Relaxed structures from a DFT study of an adlayer of CH2CHCH2 on Ir(211)

They can include metastable forms and reference structures, such as a clean host or a free molecule. Learned potentials proposed many of the starting structures, and made any amorphous part.

A slab (C3H5Ir72), relaxed in rev-vdW-DF2 with the first 36 atoms held:
80
Lattice="10.5678 0 0 -2.1136 10.3543 0 0 0 27.5" pbc="T T F"
Ir 9.511 0.863 6
Ir 7.397 2.589 6
Ir 5.284 4.314 6
Ir 3.17 6.04 6
Ir 1.057 7.766 6
Ir -1.057 9.492 6
Ir 3.523 0 6.788
Ir 1.409 1.726 6.788
Ir -0.705 3.451 6.788
Ir 7.75 5.177 6.788
Ir 5.636 6.903 6.788
Ir 3.523 8.629 6.788
Ir 5.988 0.863 7.575
Ir 3.875 2.589 7.575
Ir 1.761 4.314 7.575
Ir -0.352 6.04 7.575
Ir 8.102 7.766 7.575
Ir 5.988 9.492 7.575
Ir 0 0 8.363
Ir 8.454 1.726 8.363
Ir 6.341 3.451 8.363
Ir 4.227 5.177 8.363
Ir 2.114 6.903 8.363
Ir 0 8.629 8.363
Ir 2.466 0.863 9.151
Ir 0.352 2.589 9.151
Ir 8.806 4.314 9.151
Ir 6.693 6.04 9.151
Ir 4.579 7.766 9.151
Ir 2.466 9.492 9.151
Ir 7.045 0 9.938
Ir 4.932 1.726 9.938
Ir 2.818 3.451 9.938
Ir 0.705 5.177 9.938
Ir -1.409 6.903 9.938
Ir 7.045 8.629 9.938
Ir 9.49 0.845 10.717
Ir 7.383 2.569 10.716
Ir 5.269 4.296 10.721
Ir 3.154 6.022 10.716
Ir 1.043 7.742 10.717
Ir -1.074 9.47 10.72
Ir 1.386 1.7 11.456
Ir 9.844 3.43 11.454
Ir 7.729 5.154 11.456
Ir 5.617 6.878 11.456
Ir 3.506 8.606 11.454
Ir 1.388 10.326 11.456
Ir 5.996 0.868 12.255
Ir 3.881 2.595 12.253
Ir 1.765 4.323 12.255
Ir -0.364 6.064 12.283
Ir 8.11 7.775 12.28
Ir 6.015 9.485 12.283
Ir 0.003 0.006 13.125
Ir 8.457 1.733 13.147
Ir 6.341 3.447 13.148
Ir 4.223 5.176 13.148
Ir 2.12 6.907 13.147
Ir 0.005 8.632 13.125
Ir 2.461 0.857 13.775
Ir 0.343 2.572 13.775
Ir 8.796 4.291 13.777
Ir 6.674 6.017 13.767
Ir 4.559 7.751 13.777
Ir 2.452 9.479 13.775
Ir 4.873 1.651 14.501
Ir 2.756 3.379 14.501
Ir 0.665 5.087 14.495
Ir 4.851 10.298 14.495
Ir 9.13 6.813 14.555
Ir 6.963 8.583 14.554
H -0.295 8.414 16.403
H 8.308 10.02 16.402
C -0.978 7.559 16.474
C 7.606 9.181 16.473
C 8.18 7.858 16.6
H 7.543 7.079 17.028
H -0.601 6.743 17.099
H 6.732 9.388 17.099

A slab (C3H5Ir72), relaxed in rev-vdW-DF2 with the first 36 atoms held:
80
Lattice="10.5678 0 0 -2.1136 10.3543 0 0 0 27.5" pbc="T T F"
Ir 9.511 0.863 6
Ir 7.397 2.589 6
Ir 5.284 4.314 6
Ir 3.17 6.04 6
Ir 1.057 7.766 6
Ir -1.057 9.492 6
Ir 3.523 0 6.788
Ir 1.409 1.726 6.788
Ir -0.705 3.451 6.788
Ir 7.75 5.177 6.788
Ir 5.636 6.903 6.788
Ir 3.523 8.629 6.788
Ir 5.988 0.863 7.575
Ir 3.875 2.589 7.575
Ir 1.761 4.314 7.575
Ir -0.352 6.04 7.575
Ir 8.102 7.766 7.575
Ir 5.988 9.492 7.575
Ir 0 0 8.363
Ir 8.454 1.726 8.363
Ir 6.341 3.451 8.363
Ir 4.227 5.177 8.363
Ir 2.114 6.903 8.363
Ir 0 8.629 8.363
Ir 2.466 0.863 9.151
Ir 0.352 2.589 9.151
Ir 8.806 4.314 9.151
Ir 6.693 6.04 9.151
Ir 4.579 7.766 9.151
Ir 2.466 9.492 9.151
Ir 7.045 0 9.938
Ir 4.932 1.726 9.938
Ir 2.818 3.451 9.938
Ir 0.705 5.177 9.938
Ir -1.409 6.903 9.938
Ir 7.045 8.629 9.938
Ir 9.492 0.846 10.714
Ir 7.383 2.57 10.717
Ir 5.27 4.296 10.72
Ir 3.155 6.022 10.72
Ir 1.044 7.741 10.721
Ir -1.073 9.469 10.719
Ir 1.385 1.697 11.456
Ir 9.844 3.432 11.456
Ir 7.733 5.152 11.458
Ir 5.62 6.88 11.456
Ir 3.506 8.603 11.456
Ir 1.391 10.327 11.456
Ir 5.996 0.865 12.256
Ir 3.882 2.598 12.253
Ir 1.762 4.329 12.263
Ir -0.37 6.061 12.287
Ir 8.112 7.773 12.274
Ir 6.006 9.499 12.265
Ir 8.457 1.724 13.146
Ir 4.234 5.18 13.147
Ir 0.005 8.635 13.128
Ir 8.453 10.353 13.13
Ir 6.342 3.451 13.152
Ir 2.118 6.908 13.15
Ir 2.461 0.854 13.775
Ir 0.345 2.566 13.775
Ir 8.795 4.28 13.774
Ir 6.689 6.018 13.774
Ir 4.573 7.756 13.779
Ir 2.45 9.48 13.776
Ir 4.874 1.651 14.501
Ir 2.76 3.375 14.501
Ir 0.666 5.076 14.495
Ir 6.97 8.545 14.545
Ir 4.854 10.294 14.498
Ir 9.151 6.846 14.577
H -0.747 8.871 16.303
C -1.599 8.194 16.421
C 7.648 8.823 16.513
C -1.327 6.825 16.725
H 7.674 9.898 16.731
H 8.442 6.203 17.14
H -0.322 6.569 17.07
H 6.927 8.287 17.148

A slab (C6H10Ir72), relaxed in rev-vdW-DF2 with the first 36 atoms held:
88
Lattice="10.5678 0 0 -2.1136 10.3543 0 0 0 27.5" pbc="T T F"
Ir 9.511 0.863 6
Ir 7.397 2.589 6
Ir 5.284 4.314 6
Ir 3.17 6.04 6
Ir 1.057 7.766 6
Ir -1.057 9.492 6
Ir 3.523 0 6.788
Ir 1.409 1.726 6.788
Ir -0.705 3.451 6.788
Ir 7.75 5.177 6.788
Ir 5.636 6.903 6.788
Ir 3.523 8.629 6.788
Ir 5.988 0.863 7.575
Ir 3.875 2.589 7.575
Ir 1.761 4.314 7.575
Ir -0.352 6.04 7.575
Ir 8.102 7.766 7.575
Ir 5.988 9.492 7.575
Ir 0 0 8.363
Ir 8.454 1.726 8.363
Ir 6.341 3.451 8.363
Ir 4.227 5.177 8.363
Ir 2.114 6.903 8.363
Ir 0 8.629 8.363
Ir 2.466 0.863 9.151
Ir 0.352 2.589 9.151
Ir 8.806 4.314 9.151
Ir 6.693 6.04 9.151
Ir 4.579 7.766 9.151
Ir 2.466 9.492 9.151
Ir 7.045 0 9.938
Ir 4.932 1.726 9.938
Ir 2.818 3.451 9.938
Ir 0.705 5.177 9.938
Ir -1.409 6.903 9.938
Ir 7.045 8.629 9.938
Ir 9.495 0.84 10.715
Ir 7.381 2.565 10.711
Ir 5.267 4.293 10.717
Ir 3.151 6.023 10.717
Ir 1.043 7.747 10.716
Ir -1.067 9.467 10.722
Ir 1.395 1.702 11.457
Ir 9.846 3.427 11.456
Ir 7.732 5.155 11.459
Ir 5.62 6.879 11.459
Ir 3.51 8.612 11.455
Ir 1.395 10.333 11.459
Ir 5.994 0.89 12.301
Ir 3.881 2.599 12.28
Ir 1.79 4.308 12.278
Ir -0.347 6.055 12.263
Ir 8.086 7.787 12.285
Ir 6.002 9.498 12.271
Ir 0.007 0.009 13.125
Ir 8.462 1.729 13.122
Ir 6.346 3.454 13.121
Ir 4.232 5.186 13.125
Ir 2.126 6.915 13.144
Ir 0.007 8.632 13.149
Ir 2.444 0.844 13.769
Ir 0.342 2.577 13.776
Ir 8.797 4.293 13.772
Ir 6.687 6.01 13.773
Ir 4.579 7.742 13.773
Ir 2.465 9.473 13.781
Ir 0.626 5.12 14.493
Ir 9.124 6.8 14.494
Ir 4.886 10.258 14.54
Ir 4.876 1.643 14.55
Ir 2.742 3.427 14.566
Ir 7.041 8.577 14.577
H 9.967 0.125 16.342
H 4.08 4.94 16.368
C 6.957 9.854 16.418
C 7.782 0.204 16.469
C 5.196 2.391 16.487
H 5.932 3.206 16.459
C 3.331 4.146 16.473
H 7.874 1.284 16.644
C 3.805 2.796 16.613
C 7.125 8.47 16.727
H 3.119 2.063 17.046
H 5.495 1.561 17.136
H 2.452 4.43 17.057
H 6.274 7.902 17.119
H 8.102 8.131 17.081
H 4.929 10.093 17.142

A slab (C6H10Ir72), relaxed in rev-vdW-DF2 with the first 36 atoms held:
88
Lattice="10.5678 0 0 -2.1136 10.3543 0 0 0 27.5" pbc="T T F"
Ir 9.511 0.863 6
Ir 7.397 2.589 6
Ir 5.284 4.314 6
Ir 3.17 6.04 6
Ir 1.057 7.766 6
Ir -1.057 9.492 6
Ir 3.523 0 6.788
Ir 1.409 1.726 6.788
Ir -0.705 3.451 6.788
Ir 7.75 5.177 6.788
Ir 5.636 6.903 6.788
Ir 3.523 8.629 6.788
Ir 5.988 0.863 7.575
Ir 3.875 2.589 7.575
Ir 1.761 4.314 7.575
Ir -0.352 6.04 7.575
Ir 8.102 7.766 7.575
Ir 5.988 9.492 7.575
Ir 0 0 8.363
Ir 8.454 1.726 8.363
Ir 6.341 3.451 8.363
Ir 4.227 5.177 8.363
Ir 2.114 6.903 8.363
Ir 0 8.629 8.363
Ir 2.466 0.863 9.151
Ir 0.352 2.589 9.151
Ir 8.806 4.314 9.151
Ir 6.693 6.04 9.151
Ir 4.579 7.766 9.151
Ir 2.466 9.492 9.151
Ir 7.045 0 9.938
Ir 4.932 1.726 9.938
Ir 2.818 3.451 9.938
Ir 0.705 5.177 9.938
Ir -1.409 6.903 9.938
Ir 7.045 8.629 9.938
Ir 9.498 0.839 10.713
Ir 7.381 2.568 10.72
Ir 5.263 4.297 10.713
Ir 3.157 6.016 10.713
Ir 1.04 7.745 10.72
Ir -1.078 9.474 10.713
Ir 1.395 1.709 11.453
Ir 9.845 3.428 11.458
Ir 7.73 5.155 11.458
Ir 5.622 6.886 11.453
Ir 3.504 8.605 11.458
Ir 1.39 10.332 11.458
Ir 5.998 0.874 12.278
Ir 3.901 2.586 12.282
Ir 1.753 4.34 12.282
Ir -0.343 6.051 12.278
Ir 8.129 7.763 12.282
Ir 5.98 9.517 12.283
Ir 0.011 0.013 13.142
Ir 8.463 1.729 13.123
Ir 6.342 3.46 13.123
Ir 4.238 5.19 13.142
Ir 2.122 6.907 13.123
Ir 0.002 8.637 13.123
Ir 2.449 0.849 13.776
Ir 0.342 2.569 13.776
Ir 8.795 4.299 13.767
Ir 6.676 6.026 13.777
Ir 4.569 7.747 13.776
Ir 2.454 9.477 13.767
Ir 2.76 3.38 14.492
Ir 6.987 8.558 14.492
Ir 4.854 1.684 14.555
Ir 0.681 5.094 14.556
Ir 9.081 6.861 14.555
Ir 4.909 10.272 14.556
H 8.188 1.55 16.363
H 6.209 3.141 16.376
H 1.842 6.719 16.371
H -0.134 8.314 16.38
C 7.513 0.69 16.457
C 5.513 2.297 16.461
C 1.165 5.861 16.461
C -0.832 7.472 16.463
C 6.101 0.979 16.591
C -0.247 6.153 16.592
H 5.477 0.202 17.04
H -0.874 5.375 17.038
H 4.649 2.502 17.1
H 1.553 5.057 17.095
H 8.87 7.678 17.101
H 5.792 10.243 17.092

A slab (C6H10Ir72), relaxed in rev-vdW-DF2 with the first 36 atoms held:
88
Lattice="10.5678 0 0 -2.1136 10.3543 0 0 0 27.5" pbc="T T F"
Ir 9.511 0.863 6
Ir 7.397 2.589 6
Ir 5.284 4.314 6
Ir 3.17 6.04 6
Ir 1.057 7.766 6
Ir -1.057 9.492 6
Ir 3.523 0 6.788
Ir 1.409 1.726 6.788
Ir -0.705 3.451 6.788
Ir 7.75 5.177 6.788
Ir 5.636 6.903 6.788
Ir 3.523 8.629 6.788
Ir 5.988 0.863 7.575
Ir 3.875 2.589 7.575
Ir 1.761 4.314 7.575
Ir -0.352 6.04 7.575
Ir 8.102 7.766 7.575
Ir 5.988 9.492 7.575
Ir 0 0 8.363
Ir 8.454 1.726 8.363
Ir 6.341 3.451 8.363
Ir 4.227 5.177 8.363
Ir 2.114 6.903 8.363
Ir 0 8.629 8.363
Ir 2.466 0.863 9.151
Ir 0.352 2.589 9.151
Ir 8.806 4.314 9.151
Ir 6.693 6.04 9.151
Ir 4.579 7.766 9.151
Ir 2.466 9.492 9.151
Ir 7.045 0 9.938
Ir 4.932 1.726 9.938
Ir 2.818 3.451 9.938
Ir 0.705 5.177 9.938
Ir -1.409 6.903 9.938
Ir 7.045 8.629 9.938
Ir 9.495 0.841 10.715
Ir 7.38 2.568 10.708
Ir 5.265 4.294 10.715
Ir 3.15 6.024 10.721
Ir 1.042 7.748 10.72
Ir -1.069 9.468 10.721
Ir 1.391 1.705 11.459
Ir 9.846 3.428 11.458
Ir 7.73 5.156 11.458
Ir 5.62 6.882 11.459
Ir 3.506 8.612 11.458
Ir 1.396 10.335 11.458
Ir 6.006 0.885 12.283
Ir 3.879 2.599 12.273
Ir 1.787 4.304 12.285
Ir -0.341 6.054 12.271
Ir 8.086 7.79 12.285
Ir 5.997 9.498 12.273
Ir 0.007 0.01 13.129
Ir 8.453 1.728 13.12
Ir 6.343 3.451 13.12
Ir 4.236 5.187 13.128
Ir 2.126 6.913 13.149
Ir 0.007 8.643 13.149
Ir 2.44 0.857 13.774
Ir 0.324 2.575 13.772
Ir 8.789 4.294 13.773
Ir 6.685 6.011 13.773
Ir 4.579 7.74 13.775
Ir 2.464 9.49 13.783
Ir 4.848 1.653 14.541
Ir 0.615 5.12 14.495
Ir 9.119 6.804 14.495
Ir 4.874 10.26 14.542
Ir 2.768 3.435 14.58
Ir 7.04 8.576 14.58
H 9.893 0.188 16.317
H 4.506 4.575 16.335
C 4.062 3.577 16.421
C 6.904 9.892 16.418
C 7.714 0.209 16.487
C 5 2.448 16.478
H 7.782 1.289 16.677
H 6.041 2.748 16.658
C 2.671 3.485 16.73
C 7.123 8.516 16.73
H 4.688 1.629 17.147
H 2.272 2.544 17.123
H 2.16 4.383 17.087
H 6.296 7.923 17.136
H 8.114 8.218 17.08
H 4.868 10.075 17.149

A slab (C9H15Ir72), relaxed in rev-vdW-DF2 with the first 36 atoms held:
96
Lattice="10.5678 0 0 -2.1136 10.3543 0 0 0 27.5" pbc="T T F"
Ir 9.511 0.863 6
Ir 7.397 2.589 6
Ir 5.284 4.314 6
Ir 3.17 6.04 6
Ir 1.057 7.766 6
Ir -1.057 9.492 6
Ir 3.523 0 6.788
Ir 1.409 1.726 6.788
Ir -0.705 3.451 6.788
Ir 7.75 5.177 6.788
Ir 5.636 6.903 6.788
Ir 3.523 8.629 6.788
Ir 5.988 0.863 7.575
Ir 3.875 2.589 7.575
Ir 1.761 4.314 7.575
Ir -0.352 6.04 7.575
Ir 8.102 7.766 7.575
Ir 5.988 9.492 7.575
Ir 0 0 8.363
Ir 8.454 1.726 8.363
Ir 6.341 3.451 8.363
Ir 4.227 5.177 8.363
Ir 2.114 6.903 8.363
Ir 0 8.629 8.363
Ir 2.466 0.863 9.151
Ir 0.352 2.589 9.151
Ir 8.806 4.314 9.151
Ir 6.693 6.04 9.151
Ir 4.579 7.766 9.151
Ir 2.466 9.492 9.151
Ir 7.045 0 9.938
Ir 4.932 1.726 9.938
Ir 2.818 3.451 9.938
Ir 0.705 5.177 9.938
Ir -1.409 6.903 9.938
Ir 7.045 8.629 9.938
Ir 9.493 0.843 10.715
Ir 7.38 2.569 10.717
Ir 5.266 4.294 10.715
Ir 3.153 6.02 10.717
Ir 1.039 7.746 10.715
Ir -1.074 9.472 10.717
Ir 1.388 1.71 11.459
Ir 9.855 3.439 11.457
Ir 7.729 5.161 11.459
Ir 5.628 6.89 11.457
Ir 3.502 8.613 11.459
Ir 1.401 10.342 11.457
Ir 6.016 0.861 12.305
Ir 3.882 2.599 12.274
Ir 1.789 4.312 12.305
Ir -0.345 6.051 12.274
Ir 8.13 7.764 12.305
Ir 5.996 9.502 12.274
Ir 0.006 0.009 13.121
Ir 8.462 1.738 13.121
Ir 6.347 3.46 13.12
Ir 4.235 5.189 13.121
Ir 2.119 6.911 13.121
Ir 0.008 8.641 13.121
Ir 2.446 0.842 13.768
Ir 0.322 2.581 13.778
Ir 8.787 4.293 13.768
Ir 6.663 6.033 13.778
Ir 4.56 7.744 13.768
Ir 2.436 9.484 13.778
Ir 4.851 1.669 14.529
Ir 0.622 5.12 14.53
Ir 6.964 8.573 14.529
Ir 2.782 3.401 14.581
Ir 9.121 6.852 14.58
Ir 4.894 10.302 14.58
C 5.064 2.598 16.401
C 0.824 6.046 16.406
C 7.171 9.512 16.399
C 8.151 0.102 16.459
H 6.056 3.065 16.464
C 3.939 3.552 16.456
H 1.816 6.513 16.475
C -0.301 7 16.461
H 8.16 9.989 16.457
H 8.374 1.17 16.565
H 4.172 4.618 16.553
H -0.07 8.066 16.563
C 2.609 3.1 16.707
C 8.937 6.545 16.705
C 4.712 9.988 16.704
H 2.454 2.042 16.941
H 8.781 5.485 16.935
H 4.567 8.927 16.931
H 4.954 1.783 17.134
H 0.711 5.228 17.135
H 7.073 8.697 17.135
H 6.099 0.299 17.166
H 1.893 3.775 17.169
H 8.216 7.217 17.165

A slab (C9H15Ir72), relaxed in rev-vdW-DF2 with the first 36 atoms held:
96
Lattice="10.5678 0 0 -2.1136 10.3543 0 0 0 27.5" pbc="T T F"
Ir 9.511 0.863 6
Ir 7.397 2.589 6
Ir 5.284 4.314 6
Ir 3.17 6.04 6
Ir 1.057 7.766 6
Ir -1.057 9.492 6
Ir 3.523 0 6.788
Ir 1.409 1.726 6.788
Ir -0.705 3.451 6.788
Ir 7.75 5.177 6.788
Ir 5.636 6.903 6.788
Ir 3.523 8.629 6.788
Ir 5.988 0.863 7.575
Ir 3.875 2.589 7.575
Ir 1.761 4.314 7.575
Ir -0.352 6.04 7.575
Ir 8.102 7.766 7.575
Ir 5.988 9.492 7.575
Ir 0 0 8.363
Ir 8.454 1.726 8.363
Ir 6.341 3.451 8.363
Ir 4.227 5.177 8.363
Ir 2.114 6.903 8.363
Ir 0 8.629 8.363
Ir 2.466 0.863 9.151
Ir 0.352 2.589 9.151
Ir 8.806 4.314 9.151
Ir 6.693 6.04 9.151
Ir 4.579 7.766 9.151
Ir 2.466 9.492 9.151
Ir 7.045 0 9.938
Ir 4.932 1.726 9.938
Ir 2.818 3.451 9.938
Ir 0.705 5.177 9.938
Ir -1.409 6.903 9.938
Ir 7.045 8.629 9.938
Ir 9.494 0.84 10.716
Ir 7.381 2.567 10.712
Ir 5.264 4.297 10.709
Ir 3.151 6.022 10.713
Ir 1.039 7.745 10.719
Ir -1.075 9.471 10.715
Ir 1.398 1.714 11.453
Ir 9.844 3.437 11.46
Ir 7.736 5.16 11.458
Ir 5.617 6.891 11.459
Ir 3.512 8.616 11.46
Ir 1.391 10.334 11.458
Ir 6.003 0.87 12.279
Ir 3.902 2.599 12.295
Ir 1.762 4.329 12.271
Ir -0.329 6.042 12.305
Ir 8.11 7.781 12.277
Ir 5.996 9.497 12.325
Ir 0.017 0.013 13.124
Ir 8.468 1.737 13.106
Ir 6.343 3.459 13.114
Ir 4.229 5.191 13.119
Ir 2.119 6.912 13.126
Ir 0.003 8.636 13.121
Ir 2.45 0.859 13.778
Ir 0.335 2.567 13.764
Ir 8.778 4.308 13.777
Ir 6.671 6.015 13.764
Ir 4.54 7.754 13.775
Ir 2.452 9.474 13.773
Ir 4.851 1.668 14.549
Ir 2.743 3.391 14.53
Ir 9.072 6.845 14.532
Ir 0.661 5.118 14.582
Ir 6.998 8.556 14.576
Ir 4.913 10.332 14.566
H 8.15 1.897 16.133
C 7.656 0.942 16.348
C 2.92 4.267 16.43
C -1.341 7.771 16.417
C 5.449 2.2 16.484
H 6.016 3.141 16.453
H 3.91 4.735 16.519
C 1.796 5.22 16.482
H -0.376 8.293 16.482
C 8.051 8.665 16.497
C 6.242 0.989 16.599
H 2.031 6.285 16.598
C 0.458 4.775 16.7
C 6.743 8.121 16.674
H 8.228 9.732 16.675
H 6.646 7.044 16.843
H 0.29 3.714 16.913
H 8.256 0.269 16.963
H 5.777 0.138 17.105
H 4.574 2.244 17.139
H 2.807 3.425 17.132
H -1.396 6.942 17.142
H 5.95 8.714 17.131
H -0.261 5.449 17.163

A slab (C9H15Ir72), relaxed in rev-vdW-DF2 with the first 36 atoms held:
96
Lattice="10.5678 0 0 -2.1136 10.3543 0 0 0 27.5" pbc="T T F"
Ir 9.511 0.863 6
Ir 7.397 2.589 6
Ir 5.284 4.314 6
Ir 3.17 6.04 6
Ir 1.057 7.766 6
Ir -1.057 9.492 6
Ir 3.523 0 6.788
Ir 1.409 1.726 6.788
Ir -0.705 3.451 6.788
Ir 7.75 5.177 6.788
Ir 5.636 6.903 6.788
Ir 3.523 8.629 6.788
Ir 5.988 0.863 7.575
Ir 3.875 2.589 7.575
Ir 1.761 4.314 7.575
Ir -0.352 6.04 7.575
Ir 8.102 7.766 7.575
Ir 5.988 9.492 7.575
Ir 0 0 8.363
Ir 8.454 1.726 8.363
Ir 6.341 3.451 8.363
Ir 4.227 5.177 8.363
Ir 2.114 6.903 8.363
Ir 0 8.629 8.363
Ir 2.466 0.863 9.151
Ir 0.352 2.589 9.151
Ir 8.806 4.314 9.151
Ir 6.693 6.04 9.151
Ir 4.579 7.766 9.151
Ir 2.466 9.492 9.151
Ir 7.045 0 9.938
Ir 4.932 1.726 9.938
Ir 2.818 3.451 9.938
Ir 0.705 5.177 9.938
Ir -1.409 6.903 9.938
Ir 7.045 8.629 9.938
Ir 9.497 0.84 10.711
Ir 7.383 2.566 10.71
Ir 5.268 4.293 10.713
Ir 3.154 6.018 10.713
Ir 1.039 7.745 10.714
Ir -1.075 9.469 10.718
Ir 1.399 1.71 11.458
Ir 9.85 3.433 11.456
Ir 7.735 5.161 11.462
Ir 5.629 6.884 11.462
Ir 3.509 8.608 11.457
Ir 1.396 10.336 11.459
Ir 5.992 0.889 12.293
Ir 3.886 2.599 12.28
Ir 1.786 4.327 12.311
Ir -0.352 6.062 12.278
Ir 8.107 7.771 12.322
Ir 6.006 9.499 12.274
Ir 0.006 0.016 13.125
Ir 8.466 1.726 13.115
Ir 6.353 3.455 13.118
Ir 4.241 5.189 13.118
Ir 2.117 6.912 13.127
Ir 0.011 8.646 13.105
Ir 2.453 0.843 13.768
Ir 0.341 2.569 13.777
Ir 8.792 4.288 13.768
Ir 6.696 6.001 13.775
Ir 4.559 7.744 13.764
Ir 2.463 9.484 13.779
Ir 0.623 5.08 14.544
Ir 4.886 10.264 14.53
Ir 4.912 1.653 14.562
Ir 2.759 3.402 14.558
Ir -1.397 6.893 14.577
Ir 6.98 8.561 14.576
H 0.323 8.299 16.162
C 7.814 0.192 16.448
H 6.107 3.262 16.362
C 3.446 4.011 16.448
H 4.153 4.846 16.351
C -0.63 7.799 16.365
C 5.428 2.404 16.458
C 6.836 9.606 16.51
H 8.103 1.246 16.559
C 4.024 2.694 16.596
C 0.64 5.626 16.569
C -0.603 6.403 16.647
C 6.62 8.204 16.673
H 7.833 10.028 16.68
H 1.548 6.22 16.751
H 5.598 7.852 16.846
H -1.371 8.434 16.85
H 5.811 1.603 17.092
H 3.397 1.925 17.055
H 2.6 4.226 17.103
H 9.11 5.934 17.148
H 7.388 7.578 17.129
H 4.88 10.276 17.135
H 0.623 4.704 17.165

A slab (C12H20Ir72), relaxed in rev-vdW-DF2 with the first 36 atoms held:
104
Lattice="10.5678 0 0 -2.1136 10.3543 0 0 0 27.5" pbc="T T F"
Ir 9.511 0.863 6
Ir 7.397 2.589 6
Ir 5.284 4.314 6
Ir 3.17 6.04 6
Ir 1.057 7.766 6
Ir -1.057 9.492 6
Ir 3.523 0 6.788
Ir 1.409 1.726 6.788
Ir -0.705 3.451 6.788
Ir 7.75 5.177 6.788
Ir 5.636 6.903 6.788
Ir 3.523 8.629 6.788
Ir 5.988 0.863 7.575
Ir 3.875 2.589 7.575
Ir 1.761 4.314 7.575
Ir -0.352 6.04 7.575
Ir 8.102 7.766 7.575
Ir 5.988 9.492 7.575
Ir 0 0 8.363
Ir 8.454 1.726 8.363
Ir 6.341 3.451 8.363
Ir 4.227 5.177 8.363
Ir 2.114 6.903 8.363
Ir 0 8.629 8.363
Ir 2.466 0.863 9.151
Ir 0.352 2.589 9.151
Ir 8.806 4.314 9.151
Ir 6.693 6.04 9.151
Ir 4.579 7.766 9.151
Ir 2.466 9.492 9.151
Ir 7.045 0 9.938
Ir 4.932 1.726 9.938
Ir 2.818 3.451 9.938
Ir 0.705 5.177 9.938
Ir -1.409 6.903 9.938
Ir 7.045 8.629 9.938
Ir 9.498 0.839 10.711
Ir 7.389 2.575 10.702
Ir 5.271 4.308 10.697
Ir 3.149 6.024 10.707
Ir 1.039 7.749 10.716
Ir -1.071 9.476 10.714
Ir 1.421 1.701 11.496
Ir 9.849 3.434 11.458
Ir 7.738 5.161 11.454
Ir 5.613 6.896 11.456
Ir 3.5 8.626 11.481
Ir 1.388 10.334 11.505
Ir 5.993 0.86 12.27
Ir 3.901 2.592 12.287
Ir 1.757 4.331 12.267
Ir -0.334 6.042 12.31
Ir 8.101 7.782 12.286
Ir 6 9.498 12.325
Ir -0.002 0.015 13.091
Ir 8.466 1.743 13.097
Ir 6.339 3.454 13.094
Ir 4.232 5.189 13.112
Ir 2.117 6.903 13.101
Ir -0.025 8.608 13.071
Ir 6.667 5.998 13.746
Ir 0.33 2.594 13.765
Ir 8.778 4.302 13.77
Ir 4.536 7.758 13.766
Ir 2.433 0.863 13.928
Ir 2.452 9.465 13.859
Ir 2.762 3.445 14.526
Ir 4.947 1.781 14.555
Ir 0.665 5.134 14.594
Ir 9.054 6.83 14.555
Ir 6.956 8.513 14.596
Ir 4.947 10.342 14.57
H -0.966 9.745 15.796
C 1.784 0.264 15.912
H 1.129 8.272 15.865
C 1.775 9.158 15.864
C 3.178 0.062 16.086
H 8.446 1.762 16.083
H 6.471 3.329 16.159
C 7.796 0.912 16.326
H 1.318 1.115 16.418
C 5.786 2.493 16.35
C 2.966 4.311 16.421
H 3.951 4.793 16.496
C 1.835 5.256 16.477
H 2.662 9.027 16.498
H 3.724 0.862 16.594
C 6.407 1.199 16.567
H 2.073 6.319 16.591
H 6.174 6.841 16.643
C 8.858 7.34 16.596
C 6.398 7.912 16.599
C 7.759 8.328 16.648
C 0.499 4.816 16.718
H 0.333 3.757 16.947
H 8.263 0.179 16.989
H -0.754 7.723 16.984
H 5.618 8.547 17.021
H 7.988 9.336 17.009
H 4.987 2.753 17.054
H 2.874 3.475 17.138
H 8.589 6.393 17.093
H 5.849 0.477 17.171
H -0.204 5.495 17.194
